Relaxed structures: amorphous SiO2/HfO2 with an oxide layer of 50% Nb and 50% Sr

Each slab has the added oxide between SiO2 below and HfO2 above. Learned potentials melted, quenched and relaxed it. DFT then relaxed only its middle, for up to 12 steps.

A slab (Hf24Nb4O110Si24Sr4), relaxed in r2SCAN:
166
Lattice="10.5 0 0 0 10.5 0 0 0 29" pbc="T T F"
O 1.498 8.148 5.045
O 9.318 9.075 5.147
O 4.139 8.991 5.175
O 6.758 9.815 5.415
O 3.448 6.298 5.465
Si 2.994 7.885 5.649
Si 0.307 8.926 5.837
O 0.81 10.486 5.94
Si 5.265 9.789 6.101
Si 8.231 9.89 6.074
O 5.073 0.924 6.276
O 8.931 0.849 6.465
O 4.364 3.748 6.506
O 0.397 2.699 6.718
Si 3.603 5.219 6.726
Si 0.012 1.104 6.828
Si 4.455 2.186 7.113
O 2.082 4.79 7.157
O 2.952 1.601 7.311
O 2.825 8.132 7.256
O 10.45 8.149 7.255
O 5.263 8.869 7.479
O 8.076 9.159 7.507
Si 1.056 3.74 7.826
O 4.382 6.175 7.834
O 8.307 6.559 7.926
Si 4.171 7.804 8.115
Si 9.045 8.014 8.084
O 0.596 0.721 8.326
O 5.297 2.321 8.512
Si 2.056 1.378 8.644
O 6.665 4.502 8.627
O 10.365 4.466 8.633
O 1.79 2.934 9.034
Si 7.487 5.81 9.097
Si 6.149 3.18 9.563
O 3.799 8.169 9.638
O 9.124 8.353 9.684
O 2.828 0.618 9.845
O 6.519 6.954 9.775
Si 10.181 5.139 10.083
O 0.626 6.477 10.094
O 8.607 5.491 10.239
O 7.228 2.435 10.508
O 1.278 9.165 10.504
O 4.958 3.504 10.644
O 3.918 5.803 10.592
Si 3.734 7.337 11.018
Si 1.966 0.044 11.097
Si 0.988 7.697 11.09
O 0.68 1.048 11.21
Si 8.9 8.611 11.245
O 0.027 4.225 11.362
Si 6.373 7.031 11.396
Si 4.702 4.773 11.554
O 8.857 10.195 11.599
O 6.166 5.501 11.883
O 2.362 7.381 11.861
O 5.028 7.823 11.891
O 7.617 7.909 11.964
O 10.157 7.881 12.045
O 5.593 0.377 12.146
Si 10.004 0.681 12.234
Nb 6.682 1.716 12.422
O 9.339 2.12 12.565
O 2.631 10.495 12.563
Si 9.931 3.64 12.736
O 3.829 4.618 12.88
O 8.606 4.444 13.211
O 5.646 2.961 13.367
O 0.12 10.363 13.472
O 0.638 3.689 13.816
O 7.447 0.969 13.948
O 2.777 8.498 14.205
Sr 5.734 9.675 14.451
Nb 2.07 10.331 14.487
Nb 4.701 4.23 14.573
Si 7.921 4.956 14.619
O 6.346 5.247 14.569
Sr 9.781 8.398 14.596
O 8.678 6.352 15.008
Si 1.393 3.028 15.121
O 0.98 1.482 15.209
O 3.013 3.179 15.215
O 3.577 0.571 15.267
O 3.809 5.814 15.265
O 1.039 6.542 15.475
Nb 2.828 7.331 15.682
O 8.458 4.013 15.856
O 1.161 9.325 15.924
O 7.813 9.256 15.875
Sr 8.662 1.263 16.032
O 5.444 3.252 16.102
O 4.511 8.317 16.156
Hf 10.019 5.564 16.348
O 0.722 3.818 16.39
Hf 4.21 1.944 16.893
O 5.316 0.295 17.273
O 9.754 7.384 17.435
O 2.57 7.703 17.62
Hf 7.822 8.279 17.597
O 6.724 6.602 17.77
O 9.698 10.139 17.939
Hf 4.279 9.106 17.963
O 2.658 2.401 18.094
Sr 6.953 4.062 18.077
O 2.602 5.132 18.053
Hf 0.86 8.963 18.101
O 2.558 10.245 18.068
O 9.826 4.871 18.221
O 8.035 1.817 18.446
Hf 1.179 3.863 18.459
O 5.268 2.375 18.68
O 6.291 9.087 18.687
Hf 6.207 0.723 19.27
Hf 9.52 0.904 19.518
O 0.621 2.23 19.546
Hf 2.823 6.373 19.521
O 0.883 7.574 19.535
O 4.324 7.813 19.526
Hf 2.44 1.033 19.605
Hf 9.648 6.375 19.641
O 8.215 7.777 19.647
Hf 6.199 6.947 19.761
O 4.325 0.07 19.97
O 4.618 5.38 20.018
O 0.849 10.247 19.979
O 1.045 5.07 20.116
O 7.856 5.268 20.094
O 7.915 10.461 20.189
O 2.676 1.08 21.71
O 6.196 1.082 21.715
O 9.691 1.088 21.715
O 2.692 6.333 21.713
O 6.174 6.336 21.715
O 9.692 6.337 21.71
O 2.685 3.804 21.896
O 6.18 3.81 21.903
O 9.686 3.814 21.913
O 2.689 9.056 21.904
O 6.192 9.06 21.912
O 9.691 9.06 21.902
Hf 0.939 4.927 22.194
Hf 4.431 4.929 22.198
Hf 7.933 4.925 22.195
Hf 0.94 10.178 22.196
Hf 4.439 10.171 22.194
Hf 7.942 10.179 22.201
Hf 2.683 2.34 23.291
Hf 6.184 2.343 23.293
Hf 9.687 2.341 23.299
Hf 2.688 7.589 23.297
Hf 6.187 7.589 23.299
Hf 9.691 7.593 23.293
O 0.935 1.049 23.671
O 4.433 1.049 23.657
O 7.941 1.051 23.673
O 0.94 3.491 23.722
O 4.431 3.49 23.722
O 7.929 3.49 23.721
O 0.94 6.3 23.665
O 4.433 6.297 23.676
O 7.936 6.3 23.662
O 0.938 8.742 23.723
O 4.438 8.739 23.724
O 7.943 8.739 23.725

A slab (Hf24Nb4O110Si24Sr4), relaxed in r2SCAN:
166
Lattice="10.5 0 0 0 10.5 0 0 0 29" pbc="T T F"
O 9.98 6.447 5.089
O 8.835 9.25 5.11
O 1.002 4.284 5.435
O 8.344 1.584 5.516
Si 9.176 7.733 5.727
O 8.813 4.104 5.83
O 4.013 0.08 5.891
O 3.7 4.014 5.853
Si 10.143 5.045 5.929
O 7.734 7.048 5.92
O 5.351 8.254 5.883
Si 8.335 0.041 6.039
O 2.123 1.965 5.956
O 6.27 3.27 6.101
Si 2.203 3.553 6.261
O 1.362 9.98 6.314
Si 7.845 2.907 6.352
O 6.756 10.362 6.378
Si 2.582 0.539 6.543
O 5.545 5.747 6.471
Si 5.262 9.753 6.507
Si 6.294 7.138 6.6
Si 5.084 4.227 6.669
O 10.095 8.07 7.024
O 9.394 0.018 7.294
Si 0.196 9.522 7.38
O 10.331 5.324 7.532
O 1.98 3.914 7.849
O 7.871 2.614 7.967
O 2.798 0.661 8.142
O 6.611 7.559 8.148
O 4.989 9.603 8.094
O 4.756 4.007 8.238
Si 0.583 4.335 8.578
O 10.26 2.956 8.751
O 0.914 9.46 8.828
Si 5.984 8.712 9.093
Si 8.834 2.484 9.237
Si 1.96 0.117 9.408
O 7.037 9.828 9.55
Si 4.61 4.243 9.809
O 8.95 1.004 9.861
O 0.458 5.12 9.99
O 3.258 5.101 10.084
O 1.223 1.354 10.152
O 5.852 5.162 10.335
O 8.387 3.455 10.456
O 5.64 7.864 10.457
O 2.91 10.069 10.56
Si 7.906 0.083 10.653
O 4.479 2.863 10.673
O 2.88 7.635 10.705
Si 2.994 6.148 11.279
Si 5.801 6.456 11.323
O 10.213 7.386 11.339
Si 0.185 5.863 11.41
O 6.965 1.029 11.574
Si 3.046 8.939 11.72
O 8.566 9.511 11.65
Si 1.071 1.576 11.751
Si 9.078 3.53 11.914
O 0.009 2.792 11.989
O 1.652 5.788 12.121
Si 3.986 2.644 12.217
O 4.376 6.279 12.181
O 9.483 5.077 12.267
O 0.328 0.341 12.441
O 2.586 1.794 12.361
O 6.987 6.541 12.375
Nb 10.302 8.985 12.465
O 4.278 9.262 12.629
O 1.72 8.696 12.688
O 3.608 4.035 12.888
Si 6.875 1.78 13.025
O 7.854 3.149 12.953
O 5.239 2.035 13.112
Sr 6.481 9.01 13.204
O 7.434 0.759 14.12
O 9.786 8.532 14.091
Hf 7.75 5.59 14.203
Nb 3.876 5.179 14.43
O 5.796 4.883 14.552
O 2.065 5.301 14.868
O 4.134 7.083 14.881
O 7.075 7.389 14.996
O 9.384 6.201 15.139
Sr 1.681 7.635 15.104
Sr 3.8 1.097 15.619
O 7.821 4.269 15.707
O 5.72 9.82 15.692
O 3.851 3.829 15.868
O 1.783 10.042 15.868
O 6.163 2.021 16.016
Nb 7.183 0.458 16.236
Hf 8.755 7.832 16.184
O 9.07 10.031 16.182
O 0.158 3.621 16.289
Hf 5.396 7.834 16.333
Hf 5.942 4.042 16.617
Hf 1.821 4.512 16.85
O 0.079 8.026 17.005
O 5.667 6.026 17.081
Nb 0.454 10.079 17.105
Hf 9.202 4.543 17.269
O 2.772 6.271 17.296
O 7.234 8.598 17.546
O 8.353 6.412 17.639
O 0.465 1.279 17.734
O 7.579 0.917 17.939
O 4.064 1.122 17.909
O 0.406 5.602 17.878
O 4.455 8.138 18.008
O 7.316 3.717 18.066
O 4.696 4.185 18.46
O 2.167 3.472 18.559
Hf 4.195 6.181 18.709
O 1.233 9.272 18.699
Hf 0.778 7.255 18.96
O 9.551 3.62 19.069
Hf 7.618 7.458 19.195
Hf 4.023 2.465 19.268
Hf 7.78 2.328 19.42
Hf 0.619 2.394 19.417
Sr 3.511 9.664 19.512
O 5.977 6.621 19.846
O 5.885 1.723 19.935
O 2.51 6.721 19.866
O 9.477 7.064 19.872
O 9.434 1.28 19.973
O 2.389 1.378 19.992
O 0.671 2.758 21.544
O 4.17 2.756 21.548
O 7.674 2.761 21.55
O 0.676 8.007 21.557
O 4.185 8.01 21.555
O 7.68 8.012 21.56
O 0.676 0.233 21.739
O 4.176 0.234 21.745
O 0.676 5.486 21.743
O 4.176 5.487 21.742
O 7.675 5.488 21.75
O 7.676 0.237 21.751
Hf 2.425 1.352 22.029
Hf 5.925 1.352 22.036
Hf 9.427 1.353 22.032
Hf 2.426 6.603 22.037
Hf 5.927 6.604 22.042
Hf 9.427 6.606 22.042
Hf 0.673 4.016 23.127
Hf 4.172 4.017 23.129
Hf 7.674 4.017 23.134
Hf 0.678 9.27 23.135
Hf 4.177 9.268 23.137
Hf 7.677 9.27 23.141
O 2.422 2.727 23.498
O 5.923 2.727 23.503
O 9.425 2.728 23.501
O 2.429 7.978 23.506
O 5.928 7.98 23.511
O 9.428 7.979 23.514
O 2.425 5.166 23.558
O 5.921 5.166 23.565
O 9.427 5.167 23.562
O 2.424 10.42 23.56
O 5.924 10.42 23.565
O 9.431 10.421 23.562

A slab (Hf24Nb4O110Si24Sr4), relaxed in r2SCAN:
166
Lattice="10.5 0 0 0 10.5 0 0 0 30" pbc="T T F"
O 6.786 10.088 5.456
O 4.285 0.281 5.649
O 1.712 0.873 5.584
O 9.535 0.22 5.661
O 4.627 8.132 5.715
O 7.779 2.079 6.015
O 3.583 2.873 6.008
O 4.343 5.45 5.963
O 2.183 6.984 6.031
Si 5.308 9.598 6.066
Si 8.001 0.454 6.194
Si 3.167 1.306 6.217
O 9.868 6.897 6.34
Si 0.483 0.132 6.396
Si 3.774 6.914 6.427
O 8.024 4.979 6.607
O 0.832 9.074 6.669
Si 4.42 4.039 6.791
Si 0.841 7.464 6.818
Si 7.532 3.424 6.939
O 5.934 3.531 6.997
Si 8.569 6.41 7.229
O 7.524 7.674 7.471
O 5.565 9.463 7.663
O 7.997 10.326 7.723
O 0.487 0.898 7.843
O 3.092 1.121 7.822
O 3.866 6.94 8.071
Si 7.041 9.083 8.225
O 8.294 2.97 8.29
O 3.903 4.361 8.305
O 1.005 6.893 8.342
O 9.058 6.115 8.74
Si 1.804 0.98 8.787
Si 3.947 5.738 9.178
Si 10.317 6.825 9.442
O 9.967 8.4 9.609
O 1.56 10.118 9.697
Si 7.89 2.88 9.884
O 5.388 5.958 9.928
O 7.165 9.216 9.855
O 1.858 2.07 9.964
O 7.845 1.292 10.096
O 6.366 3.493 10.173
O 2.819 5.593 10.279
Si 0.372 9.377 10.543
O 0.214 6.176 10.848
O 8.862 3.645 10.935
Si 7.918 10.38 10.855
Si 5.886 4.828 10.993
O 9.571 10.192 11.219
O 4.028 1.339 11.421
Si 2.531 1.925 11.467
O 1.324 8.446 11.497
Sr 4.802 9.434 11.538
Si 2.94 4.911 11.761
O 2.309 3.467 11.981
O 4.562 4.582 11.959
O 7.068 5.21 11.98
Si 0.922 6.961 12.116
O 7.011 10.434 12.165
Si 8.28 4.129 12.448
O 1.752 1.001 12.579
O 2.165 6.027 12.632
Sr 5.404 2.272 13.149
O 7.732 2.79 13.143
O 10.383 7.347 13.222
O 9.144 5.1 13.377
O 4.133 8.238 13.355
Sr 8.958 0.431 13.883
O 8.278 8.507 14.041
Si 2.198 1.016 14.206
Nb 8.861 6.868 14.349
O 3.33 2.127 14.522
Si 3.34 8.526 14.685
O 2.834 10.085 14.68
O 0.751 1.204 14.911
O 7.022 6.335 14.901
O 1.943 7.647 14.95
O 10.465 9.424 15.79
O 10.032 6.897 15.881
Si 0.714 8.009 15.963
O 4.155 8.116 16.079
O 4.288 5.598 16.264
O 8.962 1.277 16.363
Nb 6.034 6.663 16.433
Sr 3.187 3.346 16.734
Nb 0.037 0.615 16.751
O 6.698 8.204 17.245
Nb 3.192 6.78 17.349
O 1.408 1.769 17.397
O 6.784 5.291 17.371
O 1.956 5.371 17.437
O 1.577 8.163 17.357
O 4.779 6.815 18.492
O 10.491 10.391 18.7
O 5.298 3.249 19.009
O 7.788 10.44 19.116
O 5.286 10.481 19.068
O 7.819 3.279 19.221
O 0.108 3.44 19.185
O 2.617 3.373 19.193
O 0.004 6.868 19.186
Hf 6.59 8.767 19.224
O 2.511 6.964 19.297
O 2.47 10.367 19.286
Hf 6.63 4.945 19.355
O 7.513 6.865 19.412
Hf 1.333 1.7 19.455
Hf 1.191 5.141 19.493
Hf 1.227 8.66 19.453
Hf 6.492 1.613 19.559
O 5.087 8.532 20.644
Hf 9.126 10.393 20.647
Hf 3.964 3.377 20.667
Hf 9.219 3.38 20.691
O 5.087 5.187 20.709
Hf 3.95 6.878 20.712
Hf 9.1 6.886 20.671
Hf 3.936 10.358 20.65
O 10.323 1.546 20.827
O 10.3 8.74 20.846
O 5.096 1.631 20.996
O 10.284 5.152 20.989
O 2.594 1.665 21.125
O 7.81 5.044 21.115
O 2.547 5.13 21.111
O 2.555 8.618 21.144
O 7.786 8.726 21.082
O 7.79 1.59 21.154
O 3.709 3.384 22.798
O 8.96 3.38 22.794
O 3.71 6.882 22.796
O 8.959 6.878 22.795
O 3.709 10.381 22.797
O 8.958 10.378 22.795
O 1.181 3.38 22.993
O 6.432 3.379 22.992
O 1.181 6.881 22.991
O 6.43 6.879 22.99
O 1.181 10.381 22.992
O 6.43 10.379 22.99
Hf 2.293 1.631 23.281
Hf 7.543 1.629 23.277
Hf 2.294 5.132 23.281
Hf 7.544 5.129 23.277
Hf 2.295 8.631 23.28
Hf 7.543 8.63 23.277
Hf 4.958 3.379 24.382
Hf 10.206 3.379 24.38
Hf 4.957 6.879 24.381
Hf 10.206 6.878 24.38
Hf 4.958 10.379 24.381
Hf 10.208 10.378 24.381
O 0.852 1.629 24.805
O 3.66 1.632 24.755
O 6.102 1.629 24.803
O 8.909 1.632 24.752
O 0.851 5.13 24.803
O 3.66 5.136 24.756
O 6.102 5.128 24.802
O 8.91 5.131 24.753
O 0.852 8.63 24.804
O 3.66 8.632 24.756
O 6.103 8.629 24.8
O 8.91 8.63 24.752

A slab (Hf24Nb4O110Si24Sr4), relaxed in r2SCAN:
166
Lattice="10.5 0 0 0 10.5 0 0 0 29" pbc="T T F"
O 10.209 9.089 5.146
O 7.659 10.104 5.137
O 9.969 1.146 5.234
O 5.078 9.391 5.211
O 5.818 1.536 5.251
O 4.571 6.675 5.327
O 2.568 8.235 5.346
O 1.618 2.688 5.497
Si 6.171 0 5.712
O 4.926 4.071 5.698
O 2.42 5.132 5.738
Si 9.177 10.267 5.667
Si 4.148 8.184 5.801
O 7.561 3.459 5.886
Si 1.2 8.951 5.861
O 1.77 10.483 5.872
Si 0.911 1.338 6.003
Si 6.017 2.934 6.09
Si 4.015 5.354 6.115
Si 1.333 4.062 6.331
O 10.188 4.301 6.338
Si 8.727 3.839 6.975
O 0.701 8.116 7.165
O 6.209 0.022 7.342
O 9.097 10.41 7.307
O 4.386 8.223 7.423
O 0.667 1.459 7.602
O 5.759 2.565 7.661
O 4.184 5.686 7.724
O 8.077 5.046 7.836
O 8.884 2.545 7.948
O 1.819 3.884 7.853
Si 9.695 1.157 8.193
Si 5.887 1.155 8.452
Si 4.749 7.035 8.484
O 6.361 6.863 8.694
Si 0.97 7.788 8.699
O 1.142 6.159 8.888
Si 7.431 5.748 9.136
O 4.49 0.837 9.19
Si 1.584 4.653 9.242
O 2.271 8.532 9.229
O 9.695 0.673 9.698
O 6.953 1.367 9.653
O 10.29 8.183 9.747
O 0.394 3.786 9.959
O 4.182 7.301 9.976
O 6.957 4.489 10.08
O 8.278 6.598 10.22
O 2.842 4.569 10.29
Si 3.995 0.779 10.724
Si 3.075 8.369 10.726
O 3.081 10.026 10.947
O 3.182 2.094 11.121
Si 9.631 0.548 11.294
Si 6.832 1.374 11.266
Si 0.093 8.236 11.348
Si 0.093 3.366 11.495
O 5.429 0.594 11.635
Si 2.919 3.616 11.627
Si 7.599 4.209 11.554
O 1.667 7.926 11.642
O 8.086 0.541 11.806
O 9.177 4.062 11.788
Si 8.032 6.993 11.784
O 10.316 9.736 11.843
O 10.419 1.816 11.857
O 6.835 2.84 11.97
O 9.57 7.303 12.22
O 6.953 8.113 12.174
O 4.006 8.206 12.192
O 1.425 3.749 12.339
O 7.334 5.587 12.427
O 3.933 3.95 12.785
Sr 4.877 6.064 12.912
Nb 5.757 9.332 13.335
Hf 2.802 8.665 13.846
O 2.342 6.675 13.925
O 4.143 10.239 13.903
O 1.216 9.831 14.227
O 6.799 10.283 14.376
O 5.202 7.971 14.526
Sr 2.689 3.237 14.883
O 0.391 2.006 15.225
O 0.8 4.792 15.24
O 5.719 5.563 15.276
O 8.515 4.123 15.543
O 8.04 7.213 15.491
Nb 0.818 0.313 15.739
Nb 1.587 6.423 15.673
O 0.182 7.638 15.919
O 2.927 8.13 15.852
Nb 7.411 5.535 15.969
O 2.7 0.947 16.085
O 3.312 5.344 16.14
Sr 5.149 0.395 16.182
Hf 4.545 7.117 16.438
O 9.466 10.222 16.377
Hf 10.23 3.667 16.589
Hf 9.017 8.331 16.842
O 4.997 8.742 17.538
O 6.652 1.921 17.581
O 9.442 2.196 17.561
O 1.604 3.106 17.551
O 1.245 10.264 17.626
O 4.078 2.776 17.729
O 7.092 5.883 17.74
O 1.724 6.219 17.712
O 7.418 9.378 17.787
Hf 8.239 0.719 18.006
Hf 2.593 1.33 18.143
O 9.865 4.957 18.11
Hf 3.087 4.586 18.246
O 4.426 6.242 18.277
O 9.859 7.947 18.614
O 4.429 0.578 18.901
Hf 5.572 2.393 19.221
Hf 5.86 9.419 19.227
Hf 0.526 6.238 19.261
Hf 0.525 9.594 19.444
O 9.488 0.332 19.48
Hf 5.962 5.725 19.458
Sr 9.619 3.1 19.73
O 4.558 4.192 19.655
O 6.889 0.696 19.809
O 1.706 4.579 19.808
O 1.775 0.699 19.896
O 7.092 4.036 19.864
O 6.599 7.669 19.899
O 1.6 7.848 19.937
O 0.446 2.469 21.531
O 5.697 2.471 21.535
O 0.451 5.972 21.534
O 5.7 5.97 21.534
O 0.449 9.474 21.534
O 5.7 9.473 21.535
O 2.975 2.471 21.733
O 8.225 2.47 21.73
O 2.978 5.969 21.732
O 8.228 5.97 21.729
O 2.978 9.471 21.732
O 8.226 9.471 21.738
Hf 1.864 0.72 22.017
Hf 7.114 0.72 22.02
Hf 1.864 4.22 22.018
Hf 7.114 4.22 22.017
Hf 1.866 7.72 22.017
Hf 7.115 7.72 22.019
Hf 4.449 2.47 23.122
Hf 9.701 2.469 23.118
Hf 4.452 5.969 23.121
Hf 9.7 5.969 23.119
Hf 4.452 9.47 23.12
Hf 9.704 9.469 23.122
O 0.499 0.721 23.491
O 3.306 0.721 23.544
O 5.748 0.722 23.493
O 8.558 0.722 23.546
O 0.496 4.22 23.489
O 3.305 4.221 23.547
O 5.747 4.219 23.491
O 8.556 4.22 23.542
O 0.498 7.721 23.49
O 3.308 7.721 23.543
O 5.748 7.718 23.492
O 8.557 7.717 23.545

A slab (Hf24Nb4O110Si24Sr4), relaxed in r2SCAN:
166
Lattice="10.5 0 0 0 10.5 0 0 0 30" pbc="T T F"
O 7.376 3.233 5.287
O 6.539 0.26 5.695
Si 7.037 1.801 6.072
O 9.09 5.178 6.187
O 6.461 5.6 6.241
Si 7.638 4.477 6.328
O 8.537 1.467 6.6
O 4.227 7.091 6.701
O 10.352 9.984 6.656
O 5.668 2.308 6.812
O 6.605 8.215 6.759
O 0.634 2.072 6.88
O 10.481 7.232 6.915
Si 6.073 9.755 6.911
O 4.453 9.65 7.048
Si 5.798 6.813 7.07
Si 9.944 0.983 7.186
O 2.06 8.692 7.182
O 3.15 3.108 7.277
O 0.946 4.693 7.289
Si 10.15 5.696 7.312
Si 0.469 8.68 7.432
Si 3.575 8.362 7.518
Si 1.544 3.213 7.618
O 7.687 3.846 7.826
Si 4.573 2.698 7.938
O 6.627 10.364 8.327
O 5.784 6.479 8.677
O 9.738 0.863 8.787
O 9.519 5.755 8.806
O 4.537 1.378 8.894
O 5.279 3.87 8.852
O 0.088 8.867 9.014
O 3.736 7.984 9.107
O 1.504 2.949 9.206
Si 6.876 3.673 9.21
Si 5.978 0.838 9.459
O 6.992 2.1 9.649
Si 10.364 10.281 9.802
Si 4.837 6.999 9.907
Si 9.309 5.018 10.236
O 1.218 0.545 10.264
O 7.66 4.633 10.3
O 10.199 3.754 10.508
O 3.795 5.975 10.642
Si 0.798 2.456 10.656
O 5.743 7.757 10.949
O 5.642 0.305 10.975
Sr 3.144 9.667 11.013
O 9.285 9.978 10.976
O 9.595 6.15 11.385
O 2.002 2.711 11.745
O 10.196 1.772 11.77
O 5.471 2.752 12.051
Si 9.231 0.594 12.182
Si 3.272 6.176 12.204
O 7.725 1.168 12.331
Si 6.115 1.253 12.266
O 1.686 5.705 12.344
Sr 7.133 6.719 12.467
Si 0.16 6.202 12.708
O 3.361 7.711 12.652
O 2.767 0.429 12.957
O 4.393 5.145 12.969
O 0.286 7.841 13.008
Si 2.319 1.954 13.149
Si 4.817 3.602 13.333
O 9.71 10.28 13.507
O 5.649 0.718 13.721
O 9.83 5.473 13.839
O 3.514 2.826 13.866
Si 10.023 8.796 14.066
O 1.195 2.106 14.342
O 8.546 8.103 14.322
O 5.837 7.939 14.383
O 5.99 3.46 14.451
Sr 3.816 9.352 14.452
O 8.396 2.213 15.012
Nb 6.731 1.743 15.217
Nb 7.099 8.434 15.543
O 0.285 8.905 15.495
Sr 9.194 4.476 15.813
O 6.858 10.233 15.901
O 2.101 0.28 16.081
O 1.197 4.224 16.099
Nb 1.582 2.276 16.199
O 7.07 7.12 16.835
O 3.123 8.511 16.836
O 0.194 6.53 16.939
O 6.425 2.181 16.965
Nb 1.479 9.287 16.964
O 10.494 2.051 17.114
Si 1.411 5.458 17.119
O 3.151 2.4 17.225
O 2.921 5.924 17.201
O 1.042 10.39 18.542
Hf 3.572 7.173 18.639
O 5.253 8.305 18.58
O 8.542 0.334 18.745
O 5.008 0.433 18.745
O 0.993 5.032 18.67
O 8.544 5.607 18.71
O 5.165 5.806 18.734
O 1.506 7.948 18.729
O 8.656 8.155 18.721
Hf 6.818 1.497 18.802
Hf 6.877 7.008 18.897
Hf 10.212 6.894 19.014
O 8.308 2.852 19.128
Hf 10.151 1.691 19.154
Hf 3.581 1.888 19.182
O 1.572 2.372 19.291
O 5.47 2.915 19.446
Hf 5.094 9.571 20.247
Hf 8.634 4.432 20.327
Hf 4.905 4.629 20.319
O 3.36 8.483 20.32
Hf 1.526 9.446 20.32
Hf 8.579 9.51 20.294
Hf 1.506 4.113 20.381
O 3.182 5.801 20.525
O 6.833 8.374 20.502
O 3.36 3.307 20.625
O 10.316 8.368 20.576
O 3.217 0.477 20.686
O 6.785 0.482 20.721
O 10.215 3.165 20.653
O 6.812 5.513 20.724
O 10.284 0.414 20.77
O 10.25 5.718 20.759
O 1.522 4.576 22.419
O 5.016 4.577 22.418
O 8.519 4.581 22.413
O 1.517 9.827 22.416
O 5.025 9.828 22.414
O 8.515 9.829 22.416
O 1.518 1.852 22.616
O 5.021 1.852 22.61
O 8.519 1.857 22.601
O 1.521 7.102 22.611
O 5.019 7.104 22.608
O 8.518 7.105 22.609
Hf 3.268 0.739 22.899
Hf 6.771 0.737 22.898
Hf 10.266 0.739 22.9
Hf 3.27 5.987 22.904
Hf 6.768 5.989 22.899
Hf 10.269 5.99 22.899
Hf 1.519 3.325 24.003
Hf 5.021 3.322 24.001
Hf 8.519 3.323 23.995
Hf 1.519 8.573 23.999
Hf 5.021 8.573 23.999
Hf 8.518 8.574 24
O 3.271 2.174 24.427
O 6.773 2.172 24.424
O 10.264 2.175 24.426
O 3.268 4.615 24.378
O 6.768 4.614 24.369
O 10.267 4.617 24.37
O 3.271 7.425 24.427
O 6.768 7.423 24.426
O 10.269 7.425 24.425
O 3.269 9.866 24.368
O 6.768 9.866 24.375
O 10.264 9.867 24.372
